Relaxed structures from a DFT study of interstitial H near the interface of HfO2/SiO2 on Si(110)

They can include metastable forms and reference structures, such as a clean host or a free molecule. Learned potentials proposed many of the starting structures, and made any amorphous part.

A periodic cell (H9Hf68O260Si244, charge +1), relaxed in HSE06:
581
Lattice="10.8885 11.549 0 -10.8885 11.549 0 -0.6497 0.8591 35.8661" pbc="T T T"
Si 2.54 9.822 0.214
Si 2.396 17.395 0.19
Si 2.393 5.817 0.253
Si -2.888 6.006 0.271
Si 1.175 7.876 0.339
Si -4.191 7.981 0.283
Si 6.723 7.966 0.272
Si -8.338 9.853 0.257
Si 6.764 15.506 0.349
Si -2.851 17.545 0.285
Si 1.174 19.452 0.316
Si -2.991 10.038 0.36
Si 7.907 10.033 0.351
Si -4.12 15.517 0.376
Si -4.391 11.931 0.547
Si 6.503 11.926 0.519
Si 8.111 13.594 0.524
Si -8.286 13.669 0.5
Si 2.591 13.674 0.472
Si 1.11 15.479 0.549
Si 1.107 3.906 0.606
Si -9.646 11.763 0.573
Si 1.25 11.752 0.557
Si -2.788 13.602 0.565
Si 3.935 5.952 2.122
Si 3.925 17.504 2.092
Si -5.59 7.902 2.202
Si 5.311 7.899 2.19
Si -7.005 9.791 2.235
Si 3.889 9.787 2.198
Si -1.558 5.969 2.264
Si -0.176 7.906 2.291
Si -1.559 9.847 2.28
Si -5.53 15.61 2.295
Si 5.353 15.61 2.273
Si -1.544 17.522 2.28
Si -0.165 19.461 2.284
Si -1.561 21.394 2.28
Si -1.463 2.084 2.437
Si -5.71 11.744 2.42
Si 5.179 11.745 2.393
Si -1.439 13.636 2.446
Si -6.947 13.719 2.403
Si 3.933 13.719 2.379
Si -0.126 0.164 2.455
Si -0.213 4.042 2.485
Si -0.109 11.705 2.453
Si -0.19 15.597 2.456
Si 2.587 5.98 4.134
Si 2.591 17.53 4.12
Si -2.885 5.989 4.203
Si -4.272 7.887 4.171
Si 1.187 7.886 4.211
Si 6.619 7.886 4.168
Si -8.325 9.789 4.205
Si -2.894 9.8 4.22
Si 2.571 9.785 4.184
Si 7.992 9.802 4.217
Si 6.632 11.722 4.242
Si -4.219 15.612 4.239
Si 6.657 15.614 4.226
Si -2.878 17.539 4.212
Si 1.188 19.434 4.21
Si 1.203 4.083 4.328
Si -9.645 11.728 4.309
Si -4.245 11.726 4.253
Si 1.253 11.724 4.308
Si -8.35 13.701 4.28
Si -2.899 13.658 4.276
Si 2.543 13.7 4.269
Si 7.972 13.657 4.268
Si 1.21 15.632 4.313
Si -1.531 5.982 6.133
Si 3.915 5.971 6.105
Si -5.611 7.886 6.103
Si 5.279 7.884 6.1
Si -6.954 9.808 6.129
Si -1.528 9.804 6.148
Si 3.933 9.803 6.119
Si 5.273 11.739 6.146
Si -5.602 15.604 6.139
Si 5.283 15.606 6.133
Si -1.528 17.531 6.141
Si 3.914 17.523 6.097
Si -0.15 19.437 6.149
Si -1.531 21.353 6.146
Si -1.527 2.122 6.182
Si -0.172 4.061 6.232
Si -0.15 7.887 6.151
Si -5.61 11.742 6.153
Si -0.165 11.734 6.162
Si 10.716 11.737 6.162
Si -6.955 13.679 6.163
Si -1.518 13.67 6.19
Si 3.934 13.679 6.156
Si -0.165 15.611 6.223
Si -2.903 5.98 8.037
Si -4.28 7.886 8.032
Si 6.609 7.884 8.03
Si -9.664 11.741 8.028
Si 1.228 11.739 8.028
Si -2.901 17.527 8.042
Si 1.207 4.046 8.146
Si 2.576 5.959 8.07
Si 1.228 7.897 8.061
Si -8.308 9.82 8.063
Si -2.915 9.804 8.064
Si 2.582 9.816 8.058
Si 7.972 9.804 8.062
Si -4.256 11.748 8.068
Si 6.628 11.747 8.062
Si -8.317 13.677 8.077
Si -2.888 13.674 8.112
Si 2.572 13.677 8.072
Si 7.994 13.674 8.107
Si -4.251 15.595 8.063
Si 1.209 15.596 8.141
Si 6.635 15.597 8.058
Si 2.577 17.511 8.066
Si 1.228 19.449 8.058
Si -1.475 5.994 9.897
Si -0.19 11.726 9.865
Si -1.474 17.543 9.902
Si -0.194 23.276 9.864
Si -1.488 2.119 10.013
Si 3.913 5.928 10.031
Si -5.645 7.884 9.951
Si -0.139 7.914 9.966
Si 5.245 7.882 9.95
Si -6.982 9.824 10.026
Si -1.535 9.813 9.97
Si 3.907 9.821 10.024
Si -5.624 11.75 9.976
Si 5.262 11.749 9.972
Si -6.997 13.683 10.024
Si -1.483 13.668 10.018
Si 3.891 13.684 10.02
Si -5.584 15.574 10.002
Si 5.302 15.575 9.998
Si 3.912 17.479 10.03
Si -0.14 19.464 9.962
Si -1.537 21.363 9.969
Si -0.166 4.068 10.071
Si -0.163 15.618 10.07
Si -9.77 11.731 11.748
Si 1.123 11.731 11.749
Si -2.807 5.997 11.783
Si -4.187 7.879 11.774
Si 6.702 7.877 11.774
Si -4.221 11.766 11.847
Si 6.663 11.766 11.844
Si 2.368 13.716 11.85
Si -4.034 15.571 11.795
Si 6.85 15.571 11.793
Si -2.803 17.546 11.79
Si 1.24 7.862 11.877
Si -2.856 9.823 11.928
Si 8.029 9.823 11.927
Si -8.522 13.715 11.851
Si 1.239 19.413 11.87
Si 2.541 5.936 11.983
Si -8.376 9.841 11.958
Si 2.515 9.839 11.96
Si -2.787 13.605 11.978
Si 8.098 13.605 11.972
Si 2.542 17.487 11.984
Si 1.027 4.066 12.122
Si 1.029 15.616 12.123
Si -5.515 15.651 13.518
Si 5.373 15.652 13.521
Si -5.736 11.98 13.597
Si 5.149 11.98 13.597
Si -7.049 13.892 13.593
Si 3.838 13.893 13.595
Si -5.508 8.007 13.67
Si 5.379 8.007 13.669
Si -6.797 9.921 13.725
Si 4.091 9.92 13.732
Si -0.137 11.715 13.692
Si -0.143 23.262 13.692
Si -1.618 5.99 13.786
Si 4.071 6.006 13.788
Si -0.088 7.775 13.78
Si -1.399 9.687 13.826
Si -1.612 17.539 13.794
Si 4.071 17.555 13.793
Si -0.087 19.328 13.774
Si -1.406 21.236 13.827
Si -1.679 1.898 14.101
Si -0.455 3.989 14.131
Si -1.673 13.445 14.106
Si -0.45 15.536 14.14
O -9.674 11.869 14.668
O 1.218 11.882 14.671
H -5.015 12.218 14.85
H 5.874 12.225 14.844
H -2.608 6.197 14.88
H -2.601 17.748 14.888
O -4.546 8.343 14.961
O 6.343 8.341 14.958
O -7.59 14.333 15.122
O 3.299 14.333 15.126
O 0.801 7.779 15.198
O -5.251 15.51 15.187
O 5.637 15.511 15.191
O 0.821 19.34 15.179
O 3.512 5.479 15.281
O -2.143 9.337 15.264
O 3.512 17.027 15.286
O -2.15 20.892 15.266
O -7.047 9.705 15.352
O 3.842 9.7 15.36
O -2.628 13.021 15.414
O 8.24 13.026 15.398
O 0.234 4.235 15.64
O 0.236 15.77 15.653
Si -6.774 15.587 15.828
Si 4.115 15.586 15.834
Si -3.616 9.234 15.923
Si 7.265 9.236 15.924
O -4.031 10.793 16.123
O 6.842 10.795 16.122
Si -9.648 11.529 16.233
Si 1.245 11.531 16.233
O 0.424 10.146 16.353
O 0.422 21.692 16.366
Si 0.905 8.618 16.562
Si -3.259 12.132 16.634
Si 7.612 12.141 16.624
Si 0.914 20.164 16.552
Si -7.458 9.903 16.875
Si 3.428 9.899 16.884
O -8.203 11.342 16.918
O 2.686 11.341 16.921
O -10.394 12.678 17.024
O 0.498 12.672 17.036
Si -0.138 4.506 17.175
O 2.401 8.671 17.179
Si -0.136 16.04 17.188
O 2.408 20.22 17.172
O -3.695 8.497 17.345
O 7.182 8.495 17.344
O -1.491 5.39 17.352
O -6.835 15.479 17.42
O 4.054 15.477 17.427
O -1.489 16.925 17.359
O -4.341 12.962 17.537
O 6.535 12.976 17.53
O 8.781 11.662 17.643
O -0.063 8.059 17.702
O -2.098 11.65 17.666
O -0.055 19.574 17.675
O -0.468 3.17 18.015
O 1.049 5.264 17.977
O -0.468 14.708 18.036
O 1.053 16.794 17.992
O -6.376 9.913 18.082
O 4.501 9.91 18.097
Si 0.476 1.934 18.394
Si 0.48 13.474 18.407
O -3.838 5.896 18.643
O -3.834 17.435 18.648
Si -2.249 5.764 18.703
Si -2.244 17.309 18.709
O -8.953 13.865 19
O 1.937 13.863 19.014
Si -4.366 13.362 19.111
Si 6.516 13.364 19.109
O -1.913 7.339 19.166
Hf -4.034 7.948 19.165
O -1.91 18.886 19.154
Hf -4.034 19.496 19.167
Si -0.41 19.557 19.225
Si -0.414 8.012 19.251
O -3.572 14.724 19.342
O 7.3 14.731 19.348
Hf -7.246 15.274 19.323
Hf 3.657 15.276 19.334
Hf -1.766 11.151 19.517
Hf 9.121 11.15 19.491
O -0.114 1.037 19.646
Si 1.237 5.541 19.581
Si -6.676 9.485 19.634
Si 1.242 17.093 19.592
O -6.114 7.915 19.66
O 4.775 7.921 19.682
Si 4.215 9.493 19.656
O -0.1 12.573 19.665
O -5.876 13.622 19.744
O 2.821 5.575 19.822
O 5.01 13.619 19.758
O 2.826 17.125 19.83
O -3.176 9.642 19.887
O 7.71 9.635 19.876
O 0.573 6.976 19.987
O -0.517 9.446 20.004
O -3.613 12.182 19.991
O 7.265 12.178 19.972
O 0.578 18.532 19.98
O -0.516 20.995 19.96
O -1.898 4.996 20.086
O -8.164 9.806 20.115
O 2.728 9.812 20.148
O -1.893 16.55 20.097
O 0.567 4.351 20.44
O 0.572 15.92 20.476
O -5.879 16.339 20.493
O 5.016 16.343 20.503
Hf -3.896 4.57 20.725
O -5.671 10.136 20.719
O 5.226 10.151 20.727
Hf -3.899 16.116 20.71
O -4.193 6.732 21.011
O -4.19 18.267 21.011
Hf -9.29 13.042 21.073
Hf 1.623 13.043 21.07
O -7.903 14.528 21.125
O 3 14.517 21.133
Hf 4.486 6.643 21.414
Hf 4.488 18.209 21.411
O 9.027 11.293 21.534
Hf -4.003 10.767 21.585
Hf 6.907 10.771 21.591
O -1.85 11.291 21.584
O 3.16 12.046 21.799
O -7.724 12.056 21.777
Hf -0.79 4.63 21.896
Hf -0.789 16.207 21.922
O 3.081 7.97 22.024
O -10.172 11.219 21.984
Hf -6.312 13.686 21.957
Hf 4.595 13.675 21.983
O 3.098 19.539 22.018
O -1.35 7.487 22.076
Hf -8.41 10.018 22.121
O 0.697 11.216 22.059
O -4.509 14.636 22.052
O 6.392 14.634 22.066
O -1.35 19 22.089
Hf -0.905 9.436 22.25
Hf 2.479 10.004 22.156
Hf -0.906 20.985 22.215
O -2.791 5.05 22.531
O -2.812 16.56 22.534
O -3.095 9.236 22.599
O -5.239 12.047 22.594
O 5.657 12.029 22.623
O -3.103 20.76 22.582
O -1.448 2.858 22.671
O -1.449 14.405 22.703
O 1.015 2.167 22.846
O 3.399 5.573 22.804
Hf -3.154 7.15 22.8
O 1.003 13.733 22.828
O 3.4 17.156 22.802
Hf -3.159 18.686 22.798
O 0.523 5.555 22.916
O 0.944 20.341 22.914
O 0.938 8.785 22.96
O 0.513 17.11 22.979
O -5.275 7.442 23.088
O 5.601 7.413 23.084
Hf -0.721 12.449 23.229
Hf 10.151 12.422 23.245
Hf 1.786 6.964 23.425
Hf 1.78 18.546 23.437
O -7.122 10.058 23.745
O -7.139 14.416 23.738
Hf -3.327 14.52 23.734
O 3.748 14.478 23.724
Hf 7.589 14.452 23.74
O 3.78 10.044 23.754
O -2.654 12.52 23.913
O 8.248 12.529 23.917
O -1.095 22.032 23.885
O -1.13 10.409 24.031
O -4.928 16.241 24.443
O 5.982 16.281 24.437
O -4.63 10.208 24.527
Hf -5.936 11.747 24.54
Hf 4.013 16.422 24.542
Hf -6.027 8.531 24.589
Hf 4.869 8.505 24.599
O 6.283 10.142 24.613
Hf 4.98 11.694 24.579
Hf -6.903 16.388 24.558
Hf 1.917 13.882 24.747
O -2.554 18.292 24.739
O -2.523 6.875 24.758
O 3.321 7.138 24.814
O 6.051 13.45 24.784
O -4.819 13.465 24.767
Hf -8.975 13.831 24.774
O 3.338 18.723 24.817
O -10.672 12.67 25.021
O 0.189 12.707 25.007
Hf -2.713 10.776 25.217
O 2.074 4.244 25.306
O 0.643 6.648 25.307
O -7.736 12.301 25.308
O 3.142 12.36 25.257
O 2.094 15.861 25.287
O 0.706 18.374 25.338
Hf 8.288 10.549 25.405
O -2.938 3.556 25.625
O -2.932 15.104 25.632
Hf -3.722 5.497 25.974
O -5.021 7.106 25.966
Hf -3.747 17.026 25.998
O -5.048 18.638 25.97
O -1.181 20.76 26.003
Hf -1.005 7.353 26.107
Hf -1.077 18.887 26.096
O -0.288 9.159 26.358
O 8.927 12.005 26.49
O -2.029 12.062 26.5
O -6.273 9.285 26.589
O 4.507 9.251 26.57
O -5.453 11.823 26.599
O 5.277 11.849 26.641
O 3.834 5.428 26.665
Hf -4.435 13.924 26.729
Hf 6.434 13.962 26.722
O 3.887 17.023 26.656
O -3.342 9.708 26.827
Hf 1.75 17.286 26.828
Hf 1.676 5.657 26.884
O -9.269 13.532 26.924
O 1.595 13.629 26.878
O 7.356 9.847 27.05
Hf -10.955 12.022 27.063
Hf -0.112 12.107 27.054
O -6.48 14.093 27.187
O 4.404 14.18 27.167
O -2.245 6.135 27.281
O -2.302 17.709 27.31
Hf 4.435 7.345 27.429
O -9.121 10.8 27.408
O 1.765 10.91 27.392
Hf -7.579 12.292 27.432
Hf 3.275 12.401 27.409
O -4.696 15.86 27.362
O 6.229 15.907 27.372
Hf -6.381 7.386 27.453
O 2.444 7.616 27.543
O 0.122 4.476 27.587
O 0.153 16.224 27.561
O 2.502 19.152 27.607
Hf -4.937 10.189 27.836
O 0.06 7.069 27.887
Hf 0.98 9.082 27.882
Hf 5.717 10.205 27.896
O -0.049 18.91 27.938
Hf 1.137 20.579 28.296
Hf -6.501 15.717 28.416
Hf 4.403 15.778 28.421
O -0.391 1.666 28.535
O 2.443 4.518 28.506
O -0.487 10.514 28.538
O -0.419 13.343 28.483
O 6.827 13.34 28.517
O 2.466 16.15 28.483
O -0.501 21.942 28.496
O -4.091 13.36 28.558
Hf 1.056 2.957 28.747
Hf 1.044 14.637 28.692
Hf -1.087 5.567 28.923
O -5.339 8.516 28.888
O 5.378 8.488 28.894
O -6.457 11.393 28.967
O 4.302 11.462 29.003
Hf -1.132 17.229 28.965
O -6.01 17.606 29.004
O 4.897 17.658 29.026
O 2.662 13.428 29.248
O -8.205 13.285 29.261
O -2.893 11.359 29.489
O 8.041 11.379 29.545
O -2.634 16.16 29.702
O -2.631 4.684 29.809
Si -1.447 10.684 29.824
Si -1.438 22.186 29.81
Si 7.317 12.771 29.932
Si -3.581 12.767 29.95
O 1.182 8.532 30.079
O 0.191 15.924 30.132
O 1.737 20.495 30.108
O 0.206 4.304 30.163
H 0.404 7.918 30.229
O -1.89 9.243 30.308
O -6.233 14.82 30.321
O 4.699 14.875 30.314
O -1.896 20.766 30.325
O -0.982 6.908 30.456
Hf -5.468 7.216 30.625
Hf 5.269 7.215 30.598
Hf -6.732 12.621 30.575
Hf 4.115 12.711 30.582
O 8.35 13.772 30.64
O -1.238 18.357 30.58
O -2.532 13.751 30.654
O -0.602 11.496 30.915
O -4.813 12.455 30.931
O 6.043 12.482 30.875
O -0.529 22.972 30.88
O 3.727 8.371 31.038
Si -2.714 3.757 31.122
O -3.58 7.386 31.067
Si -2.727 15.311 31.063
O -3.773 19.082 31.102
Si -2.067 7.895 31.152
Si -2.212 19.47 31.205
O -6.857 8.397 31.306
Si 2.196 8.372 31.436
Si 2.442 20.009 31.497
O 0.413 2.253 31.609
O 0.379 13.878 31.617
Si 0.06 3.837 31.726
Si 0.035 15.467 31.699
Si -5.728 15.595 31.709
Si 5.2 15.605 31.726
O -6.121 17.139 31.677
O 4.868 17.159 31.696
O -4.124 15.483 31.841
O 6.791 15.44 31.927
O 1.859 18.558 31.911
O 1.743 6.955 32.025
O -1.48 4.078 32.143
O -7.568 11.742 32.112
O 3.276 11.757 32.081
Si -11.123 12.388 32.121
Si -0.279 12.479 32.137
O -1.515 15.678 32.096
O 1.878 9.538 32.475
O 1.111 4.559 32.716
O -1.74 8.283 32.682
O 1.096 16.203 32.663
O -1.922 19.877 32.743
O 2.076 21.016 32.691
O -6.458 14.67 32.84
O 4.415 14.663 32.812
O 9.29 12.639 32.942
O -1.636 12.71 32.967
Si -8.58 10.999 33.136
Si 2.231 11.007 33.062
O -10.016 11.722 33.066
O 0.838 11.807 33.07
Si 1.301 17.739 33.179
Si 1.261 6.08 33.282
O -0.172 18.191 33.623
O -0.219 6.491 33.743
Si -1.297 7.632 34.075
Si -1.307 19.23 34.067
Si 4.358 14.606 34.447
O 2.258 6.334 34.544
Si -1.933 12.713 34.545
Si 8.986 12.689 34.521
Si -6.521 14.621 34.47
O 2.268 17.948 34.48
O 2.691 10.827 34.616
O -8.139 10.948 34.704
O -2.542 6.94 34.825
H 5.173 8.796 34.946
O -2.714 11.338 34.922
O 8.2 11.326 34.923
O 8.176 14.032 34.942
O 2.819 14.613 34.932
O 5.125 15.951 34.945
O -2.452 18.433 34.883
H -5.739 8.816 34.956
O -0.598 8.771 34.981
O 5.041 13.236 34.992
O -5.838 13.253 35.019
O -2.737 14.053 34.975
O -8.06 14.628 34.96
O -5.756 15.968 34.969
O -0.62 20.376 34.98
O -0.469 1.241 35.217
O -0.501 12.789 35.24
H -0.48 4.593 35.328
H -0.483 16.179 35.273
